Computed properties of Cd2InAsO2 (I4/mmm)

Cd2InAsO2 was derived from Mg2ScPO2 (I4/mmm; itself a randomly generated crystal) by replacing Sc by In, then replacing Mg by Cd, then replacing P by As.

The geometry is from PBEsol (VASP, 520 eV cutoff) under symmetry constraints. Values from the machine-learned potential MACE-MPA-0 follow a separate relaxation.

Computing times, on virtual CPUs of a shared server
Method | k-points | One run
PBEsol (VASP) | 9×9×9 | 2 min on 1 CPU
r2SCAN (VASP) | 9×9×9 | 5.7 min on 2 CPUs
MACE-MPA-0 | n/a | under 1 s on 1 CPU
One run is the wall time to compute the 6-atom cell from scratch, at fixed geometry with those k-points, plus any analysis of its bands, orbitals and charges, which differs between methods.

A machine-learned potential finds that this structure, once disturbed, distorts and gains at least 139 meV per atom. The density of states is a broadened average over interpolated bands, and can be 20% or more from the value at the Fermi level itself.

{"space_group": "I4/mmm (No. 139)", "abc_angstrom": [4.249, 4.249, 11.683], "angles": [90, 90, 90], "sites": [["O", "4e", 0, 0, 0.3151], ["Cd", "4d", 0, 0.5, 0.25], ["As", "2a", 0, 0, 0], ["In", "2b", 0, 0, 0.5]]}

Property | Method and value
Formation energy (eV/atom) | PBEsol gives −0.582, MACE-MPA-0 gives −0.661
Volume per atom (Å³) | PBEsol gives 17.58, MACE-MPA-0 gives 18.16
Density of states at E_F (states/eV per atom) | PBEsol gives 0.12

It has no band gap in PBEsol.

At 0 K, MACE-MPA-0 finds it unstable against strain.